Relaxed point defects in MgTi2O5 (Cmcm)

Each is one defect in a periodic cell, named by the atoms that it adds and removes. Nearby atoms may have rearranged, and its site needn't be the most stable one. Unless it was free, the lattice is the bulk crystal's, which may come from another functional.

Mn in place of one Mg atom (Mg9MnO50Ti20, charge +4, atomic moments summing to 1.2 μB), loosely relaxed in HSE06:
80
Lattice="0 -9.7247 0 0 0 10.0147 -9.3217 -4.8624 0" pbc="T T T"
Ti -7.431 -10.985 0.619
O -7.455 -6.674 0.621
Ti -9.32 -6.356 0.608
Ti -1.889 -6.121 0.617
O -1.871 -1.816 0.619
O -5.631 -11.531 0.701
Ti -3.753 -11.017 0.695
O -3.694 -6.668 0.701
Ti -5.566 -6.153 0.695
O -0.002 -6.697 0.803
O -7.444 -9.27 1.113
O -3.719 -9.283 1.113
O -5.611 -4.42 1.115
O -1.886 -4.408 1.114
O -0.001 -9.12 1.289
O -7.585 -12.018 2.508
Mg -3.753 -7.87 2.499
Mg -7.43 -7.837 2.495
O -1.74 -7.155 2.508
O -5.603 -6.963 2.5
Mg -5.574 -3.008 2.5
Mg -1.896 -2.975 2.497
O -3.723 -2.1 2.502
O -0.002 -2.088 2.497
Mn -0.002 -7.745 2.573
O 0.001 -9.083 3.719
O -7.428 -9.264 3.882
O -3.714 -9.275 3.888
O -5.616 -4.414 3.89
O -1.902 -4.402 3.882
O -0.001 -6.681 4.179
O -5.623 -11.52 4.305
Ti -3.741 -11.01 4.304
O -3.702 -6.659 4.302
Ti -5.579 -6.15 4.302
Ti -7.406 -10.972 4.386
O -7.459 -6.669 4.375
Ti -1.913 -6.11 4.385
O -1.868 -1.811 4.377
Ti 0.001 -1.47 4.365
O -0.001 -2.988 5.549
O -7.492 -12.747 5.596
O -5.579 -7.91 5.625
O -1.835 -7.886 5.597
O -3.748 -3.048 5.624
Ti -3.724 -8.469 5.687
Ti -7.411 -8.402 5.679
Ti -0.005 -8.361 5.725
Ti -5.609 -3.604 5.689
Ti -1.92 -3.538 5.68
O -0.003 -0.4 6.013
O -7.487 -10.169 6.12
O -3.744 -10.188 6.126
O -5.582 -5.325 6.124
O -1.837 -5.307 6.119
O -5.63 -12.508 7.509
Mg -7.427 -11.594 7.505
Mg -3.765 -11.623 7.508
O -7.486 -7.621 7.505
O -3.699 -7.646 7.508
O -0.002 -7.593 7.511
Mg -5.564 -6.762 7.506
Mg -1.901 -6.733 7.504
O -1.841 -2.758 7.506
Mg -0.002 -1.816 7.503
O -7.478 -10.179 8.896
O -3.749 -10.191 8.892
O -5.577 -5.33 8.89
O -1.847 -5.317 8.894
O -0.002 -0.406 8.999
Ti -3.723 -8.47 9.332
Ti -7.406 -8.413 9.332
Ti -0.004 -8.357 9.283
Ti -5.609 -3.61 9.332
Ti -1.927 -3.55 9.332
O -7.49 -12.763 9.426
O -5.578 -7.914 9.387
O -1.835 -7.901 9.424
O -3.75 -3.053 9.389
O -0.002 -3.003 9.45

Mn in place of one Mg atom (Mg9MnO50Ti20, charge +3, atomic moments summing to 2 μB), loosely relaxed in HSE06:
80
Lattice="0 -9.7247 0 0 0 10.0147 -9.3217 -4.8624 0" pbc="T T T"
Ti -7.436 -10.984 0.579
O -7.464 -6.676 0.625
Ti -1.876 -6.123 0.579
O -1.855 -1.816 0.624
O -9.319 -11.591 0.732
O -5.64 -11.532 0.732
Ti -3.738 -11.028 0.699
O -3.678 -6.67 0.734
Ti -9.316 -6.214 0.666
Ti -5.572 -6.165 0.699
O -7.478 -9.281 1.119
O -3.71 -9.29 1.116
O -5.61 -4.427 1.117
O -1.845 -4.421 1.12
O -9.32 -14.017 1.251
Mn -9.321 -12.754 2.503
O -7.656 -12.054 2.502
Mg -3.75 -7.882 2.501
Mg -7.453 -7.84 2.501
O -1.663 -7.192 2.5
O -5.611 -6.984 2.501
Mg -5.568 -3.019 2.502
Mg -1.866 -2.979 2.502
O -3.708 -2.12 2.503
O 0 -2.054 2.503
O -9.32 -14.016 3.752
O -7.476 -9.281 3.884
O -3.708 -9.289 3.887
O -5.61 -4.427 3.887
O -1.845 -4.421 3.883
O -9.32 -11.593 4.267
O -5.64 -11.532 4.272
Ti -3.738 -11.028 4.305
O -3.679 -6.671 4.269
Ti -9.316 -6.216 4.338
Ti -5.573 -6.165 4.305
Ti -7.436 -10.985 4.422
O -7.464 -6.675 4.378
Ti -1.877 -6.122 4.424
O -1.855 -1.817 4.381
O -7.464 -12.75 5.636
O -5.583 -7.902 5.6
O -1.856 -7.888 5.638
O -9.32 -7.833 5.576
O -3.736 -3.041 5.599
Ti -3.728 -8.467 5.685
Ti -7.44 -8.387 5.67
Ti -0.002 -8.361 5.7
Ti -5.597 -3.603 5.687
Ti -1.885 -3.522 5.671
O 0.001 -0.396 6.045
O -7.48 -10.163 6.13
O -3.76 -10.192 6.123
O -5.559 -5.329 6.121
O -1.839 -5.3 6.13
O -9.32 -12.463 7.509
O -5.588 -12.509 7.509
Mg -7.421 -11.616 7.509
Mg -3.747 -11.624 7.51
O -7.469 -7.616 7.509
O -3.732 -7.647 7.509
Mg -5.573 -6.762 7.509
Mg -1.9 -6.755 7.509
Mg -9.32 -6.685 7.51
O -1.85 -2.753 7.509
O -7.476 -10.162 8.887
O -3.759 -10.191 8.897
O -5.557 -5.329 8.896
O -1.838 -5.3 8.887
O -9.321 -5.258 8.974
Ti -3.728 -8.465 9.332
Ti -7.441 -8.386 9.348
Ti -0.002 -8.36 9.319
Ti -5.597 -3.604 9.332
Ti -1.885 -3.523 9.348
O -7.463 -12.75 9.381
O -5.584 -7.901 9.418
O -1.857 -7.888 9.38
O -9.321 -7.833 9.441
O -3.736 -3.04 9.419

Mn in place of one Mg atom (Mg9MnO50Ti20, charge +2, atomic moments summing to 2.9 μB), loosely relaxed in HSE06:
80
Lattice="0 -9.7247 0 0 0 10.0147 -9.3217 -4.8624 0" pbc="T T T"
Ti -7.409 -11.009 0.645
O -7.47 -6.671 0.626
Ti -1.904 -6.147 0.645
O -1.849 -1.811 0.626
O -5.601 -11.531 0.67
Ti -3.719 -11.019 0.683
O -3.717 -6.669 0.67
Ti -9.316 -6.155 0.69
Ti -5.593 -6.157 0.683
O -9.32 -11.569 0.846
O -7.434 -9.285 1.132
O -3.731 -9.282 1.112
O -5.587 -4.42 1.112
O -1.888 -4.425 1.132
O -9.32 -14.043 1.207
Mn -9.32 -12.65 2.501
O -7.505 -12.039 2.502
Mg -3.753 -7.872 2.502
Mg -7.45 -7.831 2.502
O -1.812 -7.179 2.502
O -5.606 -6.968 2.502
O -9.321 -6.929 2.502
Mg -5.564 -3.009 2.502
Mg -1.868 -2.969 2.501
O -3.712 -2.105 2.502
O -9.32 -14.043 3.796
O -7.432 -9.286 3.872
O -3.732 -9.282 3.891
O -5.587 -4.42 3.891
O -1.888 -4.425 3.871
O -9.32 -11.569 4.157
O -5.601 -11.531 4.334
Ti -3.719 -11.019 4.321
O -3.717 -6.669 4.333
Ti -9.317 -6.154 4.313
Ti -5.593 -6.156 4.321
Ti -7.409 -11.01 4.358
O -7.47 -6.671 4.377
Ti -1.904 -6.147 4.359
O -1.849 -1.811 4.377
O -7.472 -12.744 5.61
O -9.321 -7.858 5.579
O -5.593 -7.908 5.622
O -1.847 -7.881 5.612
O -3.726 -3.046 5.621
Ti -7.462 -8.412 5.667
Ti -3.73 -8.448 5.685
Ti -0.002 -8.399 5.683
Ti -5.596 -3.585 5.685
Ti -1.864 -3.55 5.667
O -7.52 -10.181 6.106
O -3.721 -10.178 6.132
O -5.596 -5.315 6.132
O -1.798 -5.318 6.107
O 0 -0.413 6.081
O -9.32 -12.483 7.509
O -5.603 -12.489 7.509
Mg -7.453 -11.611 7.509
Mg -3.73 -11.63 7.509
O -7.475 -7.637 7.509
O -3.717 -7.626 7.509
Mg -5.59 -6.768 7.509
Mg -1.867 -6.75 7.509
Mg -9.321 -6.722 7.509
O -1.845 -2.775 7.509
O -7.519 -10.181 8.911
O -3.722 -10.178 8.887
O -5.596 -5.315 8.887
O -1.798 -5.318 8.911
O 0 -0.412 8.938
Ti -3.73 -8.448 9.333
Ti -0.002 -8.399 9.335
Ti -5.596 -3.585 9.333
O -7.472 -12.744 9.407
Ti -7.462 -8.412 9.351
O -9.32 -7.858 9.438
O -5.593 -7.908 9.396
O -1.847 -7.881 9.406
Ti -1.864 -3.549 9.35
O -3.726 -3.046 9.397

Mn in place of one Mg atom (Mg9MnO50Ti20, charge +1, atomic moments summing to 3.9 μB), loosely relaxed in HSE06:
80
Lattice="0 -9.7247 0 0 0 10.0147 -9.3217 -4.8624 0" pbc="T T T"
Ti -7.421 -11.003 0.622
O -7.46 -6.683 0.616
Ti -1.891 -6.138 0.62
O -1.858 -1.823 0.614
O -5.602 -11.541 0.653
Ti -3.72 -11.026 0.68
O -3.716 -6.679 0.652
O 0 -6.675 0.701
Ti -5.59 -6.163 0.679
Ti -9.316 -6.145 0.685
O -9.32 -14.117 1.126
O -7.444 -9.284 1.125
O -3.721 -9.285 1.117
O -5.596 -4.423 1.119
O -1.878 -4.421 1.127
Mn -9.318 -12.491 2.493
O -7.504 -11.94 2.504
Mg -3.726 -7.852 2.501
Mg -7.455 -7.832 2.502
O -1.81 -7.079 2.504
O -9.319 -6.954 2.501
O -5.596 -6.975 2.5
Mg -5.589 -2.991 2.503
Mg -1.862 -2.969 2.503
O -3.72 -2.112 2.501
O -9.32 -14.092 3.855
O -7.451 -9.282 3.88
O -3.726 -9.283 3.884
O -5.594 -4.422 3.886
O -1.871 -4.42 3.882
O -9.32 -11.528 4.346
O -5.601 -11.539 4.349
Ti -3.721 -11.022 4.325
O -3.716 -6.677 4.349
Ti -5.59 -6.163 4.324
Ti -9.318 -6.122 4.31
Ti -7.425 -11.001 4.391
O -7.464 -6.676 4.383
Ti -1.887 -6.14 4.39
O -1.856 -1.814 4.383
O -7.458 -12.764 5.633
O -9.32 -7.894 5.621
O -5.592 -7.903 5.619
O -1.862 -7.902 5.633
O -3.727 -3.04 5.618
Ti -7.46 -8.409 5.671
Ti -3.733 -8.444 5.68
Ti -0.003 -8.432 5.687
Ti -5.594 -3.579 5.681
Ti -1.865 -3.544 5.671
O -7.461 -10.171 6.132
O -3.732 -10.178 6.129
O -5.585 -5.315 6.128
O -1.856 -5.307 6.131
O 0.001 -0.442 6.117
O -5.594 -12.492 7.511
Mg -7.455 -11.629 7.511
Mg -3.738 -11.626 7.509
O -7.456 -7.626 7.509
O -3.728 -7.628 7.509
O 0.001 -7.62 7.506
Mg -5.585 -6.765 7.507
Mg -1.867 -6.767 7.51
O -1.866 -2.764 7.51
Mg 0 -1.897 7.502
O -7.472 -10.175 8.893
O -3.733 -10.18 8.889
O -9.321 -5.313 8.885
O -5.587 -5.318 8.888
O -1.845 -5.313 8.891
Ti -7.461 -8.41 9.344
Ti -3.732 -8.445 9.335
Ti -0.002 -8.448 9.328
Ti -5.595 -3.584 9.336
Ti -1.867 -3.548 9.344
O -7.461 -12.766 9.389
O -9.321 -7.9 9.398
O -5.591 -7.907 9.397
O -1.857 -7.903 9.386
O -3.729 -3.045 9.399

Mn in place of one Mg atom (Mg9MnO50Ti20, atomic moments summing to 4.8 μB), loosely relaxed in HSE06:
80
Lattice="0 -9.7247 0 0 0 10.0147 -9.3217 -4.8624 0" pbc="T T T"
O -9.32 -11.516 0.565
O -5.586 -11.541 0.608
O -7.455 -6.684 0.618
O -3.732 -6.679 0.608
O -1.864 -1.822 0.619
Ti -7.449 -11.014 0.663
Ti -3.724 -11.016 0.666
Ti -9.316 -6.181 0.653
Ti -5.587 -6.153 0.666
Ti -1.862 -6.15 0.662
O -9.32 -14.165 1.092
O -7.459 -9.271 1.115
O -3.724 -9.274 1.123
O -5.595 -4.411 1.124
O -1.86 -4.408 1.116
Mn -9.319 -12.716 2.506
O -7.416 -11.774 2.498
Mg -7.45 -7.829 2.5
Mg -3.736 -7.821 2.501
O -9.319 -6.972 2.504
O -5.593 -6.962 2.502
O -1.901 -6.912 2.499
Mg -5.581 -2.959 2.502
Mg -1.867 -2.966 2.5
O -3.725 -2.099 2.503
O -9.32 -14.169 3.916
O -7.455 -9.27 3.886
O -3.721 -9.274 3.88
O -5.6 -4.412 3.88
O -1.865 -4.407 3.886
Ti -7.45 -11.009 4.345
Ti -3.726 -11.017 4.336
Ti -9.317 -6.188 4.347
Ti -5.586 -6.154 4.336
Ti -1.862 -6.146 4.345
O -9.32 -11.515 4.429
O -5.589 -11.541 4.394
O -7.453 -6.686 4.389
O -3.73 -6.679 4.393
O -1.866 -1.823 4.389
O -7.459 -12.775 5.633
O -9.32 -7.91 5.627
O -5.587 -7.909 5.63
O -1.86 -7.913 5.632
O -3.732 -3.046 5.63
Ti -0.002 -8.451 5.698
Ti -7.449 -8.427 5.682
Ti -3.728 -8.432 5.68
Ti -5.598 -3.569 5.68
Ti -1.877 -3.564 5.682
O -7.446 -10.169 6.136
O -3.724 -10.173 6.132
O -5.593 -5.31 6.131
O -1.873 -5.306 6.136
O -9.32 -5.322 6.151
O -5.594 -12.482 7.509
Mg -7.455 -11.623 7.51
Mg -3.731 -11.623 7.509
O -7.454 -7.618 7.506
O -3.726 -7.619 7.509
O 0 -7.617 7.511
Mg -5.59 -6.76 7.509
Mg -1.867 -6.761 7.509
O -1.866 -2.757 7.507
Mg 0 -1.913 7.51
O -7.439 -10.168 8.88
O -3.721 -10.172 8.887
O -5.596 -5.31 8.886
O -1.88 -5.306 8.88
O 0.001 -0.459 8.872
Ti -7.451 -8.431 9.336
Ti -3.73 -8.431 9.338
Ti -0.002 -8.444 9.322
Ti -5.598 -3.569 9.339
Ti -1.877 -3.568 9.337
O -7.457 -12.775 9.389
O -5.589 -7.907 9.387
O -1.862 -7.912 9.389
O -3.73 -3.045 9.387
O 0.001 -3.048 9.383

Mn in place of one Mg atom (Mg9MnO50Ti20, charge -1, atomic moments summing to 3.9 μB), relaxed in HSE06:
80
Lattice="0 -9.7247 0 0 0 10.0147 -9.3217 -4.8624 0" pbc="T T T"
O -5.569 -11.553 0.605
O -7.453 -6.676 0.609
O -3.743 -6.683 0.596
O -0.004 -6.661 0.562
O -1.863 -1.821 0.615
Ti -7.455 -11.017 0.665
Ti -3.733 -11.022 0.662
Ti -9.317 -6.183 0.651
Ti -5.58 -6.157 0.663
Ti -1.853 -6.155 0.662
O -9.318 -14.161 1.095
O -7.468 -9.259 1.116
O -3.733 -9.275 1.124
O -5.585 -4.412 1.125
O -1.85 -4.402 1.117
Mn -9.319 -12.685 2.501
O -7.405 -11.782 2.503
Mg -7.455 -7.827 2.501
Mg -3.742 -7.82 2.502
O -9.317 -6.969 2.503
O -5.597 -6.964 2.501
O -1.915 -6.916 2.501
Mg -5.574 -2.953 2.502
Mg -1.857 -2.964 2.501
O -3.714 -2.103 2.504
O -7.464 -9.26 3.887
O -3.732 -9.276 3.879
O 0.001 -9.299 3.908
O -5.587 -4.412 3.879
O -1.848 -4.401 3.886
Ti -7.456 -11.017 4.338
Ti -3.732 -11.022 4.339
Ti -9.316 -6.184 4.35
Ti -5.579 -6.156 4.342
Ti -1.853 -6.153 4.342
O -5.571 -11.551 4.404
O -7.452 -6.677 4.395
O -3.744 -6.684 4.404
O -0.004 -6.658 4.439
O -1.862 -1.82 4.393
O -7.458 -12.787 5.637
O -9.321 -7.91 5.644
O -5.589 -7.911 5.638
O -1.866 -7.923 5.633
O -3.728 -3.051 5.643
Ti -7.456 -8.438 5.678
Ti -3.737 -8.433 5.677
Ti -0.004 -8.444 5.696
Ti -5.593 -3.565 5.677
Ti -1.87 -3.572 5.677
O -7.436 -10.162 6.149
O -3.725 -10.172 6.138
O -5.592 -5.307 6.136
O -1.891 -5.3 6.147
O 0.001 -0.456 6.153
O -5.594 -12.477 7.508
Mg -7.454 -11.621 7.509
Mg -3.726 -11.626 7.509
O -7.453 -7.608 7.509
O -3.729 -7.615 7.51
O -0.004 -7.612 7.509
Mg -9.319 -6.777 7.509
Mg -5.594 -6.761 7.51
Mg -1.872 -6.76 7.508
O -1.864 -2.748 7.507
O -7.431 -10.162 8.867
O -3.724 -10.172 8.881
O -5.594 -5.307 8.883
O -1.889 -5.3 8.87
O -0.002 -0.455 8.866
Ti -7.456 -8.44 9.34
Ti -3.737 -8.431 9.341
Ti -0.004 -8.441 9.323
Ti -5.593 -3.565 9.342
Ti -1.87 -3.574 9.341
O -7.456 -12.786 9.378
O -5.591 -7.911 9.382
O -1.867 -7.923 9.387
O -3.728 -3.05 9.37
O 0 -3.048 9.371
